Relaxed crystal structures

V3TeBr7 (P1), relaxed in r2SCAN+U+rVV10:
{"group": "P1", "cell": {"a": 6.263, "b": 7.336, "c": 7.498, "alpha": 60.86, "beta": 89.06, "gamma": 89.43}, "sites": [["V", "1a", 0, 0, 0], ["V", "1a", 0.0012, 0.4772, 0.9985], ["V", "1a", 0.0069, 0.4929, 0.4968], ["Te", "1a", 0.2747, 0.3327, 0.8222], ["Br", "1a", 0.2234, 0.8258, 0.3213], ["Br", "1a", 0.2254, 0.817, 0.8516], ["Br", "1a", 0.2263, 0.3303, 0.3278], ["Br", "1a", 0.7569, 0.6599, 0.165], ["Br", "1a", 0.7612, 0.1595, 0.1618], ["Br", "1a", 0.7764, 0.6494, 0.6676], ["Br", "1a", 0.7803, 0.1616, 0.6757]]}

CrVTeBr3 (C2/m), relaxed in r2SCAN+U+rVV10:
{"group": "C2/m", "cell": {"a": 13.423, "b": 7.596, "c": 7.631, "beta": 125.66}, "sites": [["V", "2a", 0, 0, 0], ["V", "2c", 0, 0, 0.5], ["Cr", "4e", 0.25, 0.25, 0], ["Te", "4i", 0.2544, 0, 0.2654], ["Br", "4i", 0.2447, 0, 0.7654], ["Br", "8j", 0.9862, 0.2417, 0.2366]]}

CrVTeBr3 (Ima2), relaxed in r2SCAN+U+rVV10:
{"group": "Ima2", "cell": {"a": 7.598, "b": 10.839, "c": 7.66}, "sites": [["Cr", "4a", 0, 0, 0.005], ["V", "4b", 0.25, 0.2498, 0.2538], ["Te", "4b", 0.25, 0.997, 0.2551], ["Br", "4b", 0.25, 0.002, 0.7585], ["Br", "8c", 0.007, 0.2365, 0.0012]]}

CrVTeBr3 (Pm), relaxed in r2SCAN+U+rVV10:
{"group": "Pm", "cell": {"a": 6.611, "b": 3.81, "c": 6.361, "beta": 88.67}, "sites": [["Cr", "1a", 0, 0, 0], ["V", "1b", 0.5017, 0.5, 0.0007], ["Te", "1b", 0.8332, 0.5, 0.2503], ["Br", "1a", 0.3181, 0, 0.2205], ["Br", "1a", 0.6814, 0, 0.7699], ["Br", "1b", 0.1743, 0.5, 0.7602]]}

CrVTeBr3 (Pmm2), relaxed in r2SCAN+U+rVV10:
{"group": "Pmm2", "cell": {"a": 3.78, "b": 5.497, "c": 7.659}, "sites": [["Cr", "1a", 0, 0, 0.242], ["V", "1d", 0.5, 0.5, 0.9418], ["Te", "1c", 0.5, 0, -0.0111], ["Br", "1b", 0, 0.5, 0.2022], ["Br", "1c", 0.5, 0, 0.4657], ["Br", "1b", 0, 0.5, 0.7209]]}

CrVTeBr3 (Ima2), relaxed in r2SCAN+U+rVV10:
{"group": "Ima2", "cell": {"a": 7.832, "b": 10.713, "c": 7.594}, "sites": [["V", "4a", 0, 0, 0], ["Cr", "4b", 0.25, 0.2478, 0.2432], ["Te", "4b", 0.25, -0.0055, 0.2489], ["Br", "4b", 0.25, -0.0025, 0.754], ["Br", "8c", 0.0243, 0.2473, -0.0088]]}

CrVTeBr3 (Pmc21), relaxed in r2SCAN+U+rVV10:
{"group": "Pmc2_1", "cell": {"a": 3.861, "b": 6.193, "c": 12.93}, "sites": [["Cr", "2a", 0, 0.7677, 0.873], ["V", "2b", 0.5, 0.7558, 0.1307], ["Te", "2b", 0.5, 0.0142, 0.9581], ["Br", "2a", 0, 0.5303, 0.0377], ["Br", "2a", 0, 0.9983, 0.2077], ["Br", "2b", 0.5, 0.5259, 0.7901]]}

CrVTeBr3 (Pm), relaxed in r2SCAN+U+rVV10:
{"group": "Pm", "cell": {"a": 6.018, "b": 3.91, "c": 6.463, "beta": 91.8}, "sites": [["Cr", "1a", 0, 0, 0], ["V", "1b", 0.503, 0.5, 0.4905], ["Te", "1b", 0.7334, 0.5, 0.1346], ["Br", "1b", 0.2258, 0.5, 0.8205], ["Br", "1a", 0.2441, 0, 0.3355], ["Br", "1a", 0.7411, 0, 0.649]]}
